Relaxed surfaces of Hf3PbB (Pm-3m)

Miller indices refer to the conventional cell with roughly a = 4.7 Å. A slab's termination, or an adsorbate's site, needn't be the most stable one. Unless it was free, the lattice is the bulk crystal's, which may come from another functional.

A (100) slab (3 B, 9 Hf and 3 Pb atoms), relaxed in r2SCAN with the first 5 atoms held:
15
Lattice="4.5997 0 0 0 4.5997 0 0 0 26.4992" pbc="T T F"
Hf 2.3 0 12.1
Hf 0 2.3 12.1
B 2.3 2.3 12.1
Pb 0 0 14.4
Hf 2.3 2.3 14.4
B 2.3 2.3 7.331
Hf 2.3 0 7.652
Hf 0 2.3 7.652
Pb 0 0 9.815
Hf 2.3 2.3 9.799
Hf 2.3 0 16.689
Hf 0 2.3 16.689
B 2.3 2.3 16.696
Hf 2.3 2.3 18.893
Pb 0 0 19.014

A (111) slab (12 B, 36 Hf and 12 Pb atoms), relaxed in r2SCAN with the first 22 atoms held:
60
Lattice="6.5049 0 0 0 11.2668 0 0 0 30.9337" pbc="T T F"
B 0 3.756 12.811
B 3.252 9.389 12.811
Hf 0 1.878 14.139
Pb 3.252 1.878 14.139
Hf 1.626 4.695 14.139
Hf 4.879 4.695 14.139
Pb 0 7.511 14.139
Hf 3.252 7.511 14.139
Hf 1.626 10.328 14.139
Hf 4.879 10.328 14.139
B 0 0 15.467
B 3.252 5.633 15.467
Hf 1.626 0.939 16.795
Hf 4.879 0.939 16.795
Pb 0 3.756 16.795
Hf 3.252 3.756 16.795
Hf 1.626 6.572 16.795
Hf 4.879 6.572 16.795
Hf 0 9.389 16.795
Pb 3.252 9.389 16.795
B 3.252 1.878 18.122
B 0 7.511 18.122
B 0 11.252 7.599
Pb 0 3.776 8.655
Pb 3.252 9.395 8.698
Hf 1.607 0.942 8.784
Hf 4.898 0.942 8.784
Hf 0 9.376 8.776
Hf 3.252 3.786 8.906
Hf 1.632 6.58 8.888
Hf 4.873 6.58 8.888
B 3.252 1.924 10.15
B 0 7.482 10.171
Hf 1.613 2.781 11.513
Hf 4.892 2.781 11.513
Hf 0 5.613 11.487
Pb 3.252 5.629 11.495
Hf 1.639 8.471 11.459
Hf 4.866 8.471 11.459
Pb 0 11.256 11.458
Hf 3.252 11.259 11.467
Pb 0 0.004 19.438
Hf 3.252 0.021 19.447
Hf 1.64 2.853 19.42
Hf 4.865 2.853 19.42
Hf 0 5.641 19.466
Pb 3.252 5.644 19.476
Hf 1.614 8.429 19.474
Hf 4.891 8.429 19.474
B 0 3.71 20.784
B 3.252 9.418 20.763
Hf 0 1.848 22.027
Hf 1.621 10.32 22.046
Hf 4.884 10.32 22.046
Hf 1.645 4.692 22.15
Hf 4.86 4.692 22.15
Pb 0 7.505 22.236
Hf 3.252 7.525 22.158
Pb 3.252 1.857 22.279
B 3.252 5.649 23.335

A (110) slab (5 B, 15 Hf and 5 Pb atoms), relaxed in r2SCAN with the first 10 atoms held:
25
Lattice="4.5997 0 0 0 6.5049 0 0 0 29.6361" pbc="T T F"
Hf 2.3 1.626 12.379
Hf 2.3 4.879 12.379
Pb 0 0 14.005
Hf 0 3.252 14.005
B 2.3 3.252 14.005
Hf 2.3 1.626 15.631
Hf 2.3 4.879 15.631
Hf 0 0 17.257
B 2.3 0 17.257
Pb 0 3.252 17.257
Hf 0 3.252 7.46
B 2.3 3.252 7.5
Pb 0 0 7.597
Hf 2.3 1.576 9.011
Hf 2.3 4.929 9.011
B 2.3 0 10.727
Pb 0 3.252 10.717
Hf 0 0 10.809
Hf 2.3 1.616 18.886
Hf 2.3 4.889 18.886
Hf 0 3.252 20.44
B 2.3 3.252 20.5
Pb 0 0 20.626
Hf 2.3 1.691 22.059
Hf 2.3 4.814 22.059

A (311) slab (16 B, 48 Hf and 16 Pb atoms), relaxed in r2SCAN with the first 22 atoms held:
80
Lattice="11.2668 0 0 -3.7556 12.456 0 0 0 26.0948" pbc="T T F"
B 0 0 11.661
B -1.878 6.228 11.661
Pb 3.756 1.132 12.354
Hf 9.389 1.132 12.354
Hf 2.817 4.246 12.354
Hf 8.45 4.246 12.354
Pb 1.878 7.36 12.354
Hf 7.511 7.36 12.354
Hf 0.939 10.474 12.354
Hf 6.572 10.474 12.354
B 7.511 2.265 13.047
B 5.633 8.493 13.047
Hf 0.939 0.283 13.741
Hf 6.572 0.283 13.741
Pb 0 3.397 13.741
Hf 5.633 3.397 13.741
Hf -0.939 6.511 13.741
Hf 4.695 6.511 13.741
Pb -1.878 9.625 13.741
Hf 3.756 9.625 13.741
B 3.756 4.529 14.434
B 1.878 10.757 14.434
B 5.639 11.887 7.577
Pb 2.074 0.616 8.24
Pb 0.127 6.843 8.257
Hf 0.837 3.61 8.384
Hf -1.058 9.913 8.379
Hf 7.66 0.506 8.457
Hf 6.676 3.826 8.545
Hf 5.793 6.722 8.544
Hf 4.784 10.034 8.454
B 5.719 1.78 8.741
B 3.868 7.901 8.74
Hf 3.795 2.871 9.449
Hf 2.852 5.939 9.446
Hf 1.95 9.114 9.444
Hf 6.878 12.261 9.413
Hf 8.689 6.019 9.509
Hf 1.037 12.169 9.455
Pb 9.408 2.844 9.606
Pb 7.535 9.055 9.606
B 1.921 3.974 10.25
B 0.051 10.21 10.235
Hf 0.983 1.999 11.023
Hf 6.532 1.955 10.988
Hf 0.042 5.102 11.019
Hf -0.891 8.231 11.017
Hf 4.641 8.207 10.988
Hf -1.825 11.33 11.022
Pb 5.623 5.093 11.07
Pb 3.756 11.321 11.052
Pb 7.522 5.664 15.025
Pb 5.633 11.892 15.043
Hf 2.769 2.527 15.078
Hf 8.504 2.551 15.107
Hf 1.836 5.655 15.076
Hf 0.895 8.758 15.072
Hf 6.613 8.803 15.107
Hf -0.053 11.883 15.072
B -0.043 6.783 15.845
B 1.827 0.548 15.86
Pb 5.61 1.703 16.489
Pb 3.736 7.913 16.489
Hf 4.455 4.738 16.586
Hf -0.974 4.818 16.649
Hf -1.917 7.887 16.646
Hf -2.915 11.045 16.64
Hf -0.072 1.643 16.65
Hf 2.511 10.952 16.681
B 9.276 2.857 17.355
B 7.426 8.977 17.354
Hf 8.361 0.723 17.64
Hf 7.351 4.035 17.551
Hf 6.469 6.932 17.55
Hf 5.485 10.252 17.638
Hf 2.936 0.844 17.716
Hf 1.041 7.147 17.711
Pb 1.751 3.914 17.838
Pb -0.196 10.141 17.855
B 3.75 11.326 18.518

A (110) slab (10 B, 30 Hf and 10 Pb atoms), relaxed in r2SCAN with the first 26 atoms held:
50
Lattice="6.5049 0 0 0 9.1993 0 0 0 31.2623" pbc="T T F"
Hf 0 0 12.379
Pb 3.252 0 12.379
B 0 2.3 12.379
Hf 0 4.6 12.379
Pb 3.252 4.6 12.379
B 0 6.9 12.379
Hf 1.626 2.3 14.005
Hf 4.879 2.3 14.005
Hf 1.626 6.9 14.005
Hf 4.879 6.9 14.005
Pb 0 0 15.631
Hf 3.252 0 15.631
B 3.252 2.3 15.631
Pb 0 4.6 15.631
Hf 3.252 4.6 15.631
B 3.252 6.9 15.631
Hf 1.626 2.3 17.257
Hf 4.879 2.3 17.257
Hf 1.626 6.9 17.257
Hf 4.879 6.9 17.257
Hf 0 0 18.884
Pb 3.252 0 18.884
B 0 2.3 18.884
Hf 0 4.6 18.884
Pb 3.252 4.6 18.884
B 0 6.9 18.884
Hf 1.698 6.9 7.646
Hf 4.807 6.9 7.646
Pb 0 0.012 9.049
Pb 0 4.587 9.049
Hf 3.252 0.013 9.108
B 3.252 2.3 9.131
Hf 3.252 4.587 9.108
B 3.252 6.9 9.225
Hf 1.58 2.3 10.638
Hf 4.925 2.3 10.638
Hf 1.611 6.9 10.787
Hf 4.894 6.9 10.787
Hf 1.611 2.3 20.475
Hf 4.894 2.3 20.475
Hf 1.58 6.9 20.625
Hf 4.925 6.9 20.625
B 3.252 2.3 22.038
B 3.252 6.9 22.132
Pb 0 4.612 22.214
Hf 3.252 4.613 22.155
Pb 0 9.187 22.214
Hf 3.252 9.186 22.155
Hf 1.698 2.3 23.616
Hf 4.807 2.3 23.616

A (311) slab (8 B, 24 Hf and 8 Pb atoms), relaxed in r2SCAN with the first 15 atoms held:
40
Lattice="6.5049 0 0 3.2525 10.7872 0 0 0 25.4014" pbc="T T F"
Hf 1.626 1.471 10.967
Hf 4.879 1.471 10.967
Pb 3.252 6.865 10.967
Hf 6.505 6.865 10.967
B 0 0 11.661
Hf 3.252 3.923 12.354
Pb 6.505 3.923 12.354
Hf 4.879 9.316 12.354
Hf 8.131 9.316 12.354
B 6.505 7.845 13.047
Pb 3.252 0.981 13.741
Hf 6.505 0.981 13.741
Hf 4.879 6.374 13.741
Hf 8.131 6.374 13.741
B 3.252 4.903 14.434
B 3.252 8.823 7.548
Pb 6.505 2.137 8.224
Hf 3.252 1.812 8.361
Hf 4.775 7.449 8.396
Hf 8.235 7.449 8.396
B 6.505 5.936 8.737
Hf 3.252 10.085 9.407
Hf 1.647 4.468 9.48
Hf 4.858 4.468 9.48
Pb 6.505 9.796 9.578
B 3.252 2.956 10.229
Pb 3.252 8.83 15.022
Hf 1.615 3.39 15.086
Hf 4.89 3.39 15.086
Hf 6.505 8.868 15.116
B 6.505 1.899 15.851
Pb 6.505 5.848 16.502
Hf 3.252 5.635 16.588
Hf 1.598 0.424 16.665
Hf 4.907 0.424 16.665
B 6.505 9.674 17.361
Hf 4.764 8.204 17.548
Hf 8.246 8.204 17.548
Hf 6.505 3.036 17.714
Pb 3.252 2.795 17.852

A (311) slab (8 B, 24 Hf and 8 Pb atoms), relaxed in r2SCAN with the first 14 atoms held:
40
Lattice="6.5049 0 0 3.2525 10.7872 0 0 0 26.0948" pbc="T T F"
Hf 3.252 1.961 11.661
Pb 6.505 1.961 11.661
Hf 4.879 7.355 11.661
Hf 8.131 7.355 11.661
B 6.505 5.884 12.354
Hf 1.626 4.413 13.047
Hf 4.879 4.413 13.047
Hf 3.252 9.807 13.047
Pb 6.505 9.807 13.047
B 3.252 2.942 13.741
Hf 1.626 1.471 14.434
Hf 4.879 1.471 14.434
Pb 3.252 6.865 14.434
Hf 6.505 6.865 14.434
Pb 6.505 0.014 7.567
Hf 6.505 10.65 7.708
B 6.505 3.869 8.254
Hf 1.584 2.445 8.842
Hf 4.921 2.445 8.842
Pb 6.505 7.911 8.932
Hf 3.252 7.891 8.991
B 3.252 0.983 9.581
Hf 6.505 5.073 10.109
Pb 3.252 4.861 10.217
Hf 4.872 10.333 10.38
Hf 8.138 10.333 10.38
B 3.252 8.807 10.968
B 3.252 10.785 15.164
Pb 6.505 3.894 15.683
Hf 3.252 3.899 15.815
Hf 4.866 9.256 15.887
Hf 8.144 9.256 15.887
B 6.505 7.804 16.651
Hf 4.865 6.226 17.08
Hf 8.145 6.226 17.08
Hf 6.505 0.856 17.248
Pb 3.252 0.858 17.264
B 3.252 4.822 18.101
Hf 1.525 3.318 18.22
Hf 4.98 3.318 18.22

A (310) slab (7 B, 21 Hf and 7 Pb atoms), relaxed in r2SCAN with the first 15 atoms held:
35
Lattice="4.5997 0 0 0 14.5454 0 0 0 25.9091" pbc="T T F"
Hf 2.3 2.182 11.136
Hf 2.3 9.455 11.136
Hf 0 0 11.864
B 2.3 0 11.864
Pb 0 7.273 11.864
Hf 2.3 5.091 12.591
Hf 2.3 12.364 12.591
Pb 0 2.909 13.318
Hf 0 10.182 13.318
B 2.3 10.182 13.318
Hf 2.3 0.727 14.045
Hf 2.3 8 14.045
Hf 0 5.818 14.773
B 2.3 5.818 14.773
Pb 0 13.091 14.773
B 2.3 13.07 7.522
Hf 0 13.058 7.659
Hf 2.3 10.99 8.393
B 2.3 8.708 8.75
Pb 0 1.464 9.07
Hf 0 8.805 9.142
Hf 2.3 14.007 9.608
Hf 2.3 6.627 9.785
Hf 0 4.412 10.289
B 2.3 4.393 10.352
Pb 0 11.665 10.455
Hf 2.3 3.614 15.46
Hf 2.3 10.698 15.531
Hf 0 1.476 16.15
Pb 0 8.709 16.242
B 2.3 1.405 16.268
Hf 2.3 13.802 16.709
Hf 2.3 6.533 16.831
Pb 0 4.403 17.657
Hf 2.3 2.467 18.162
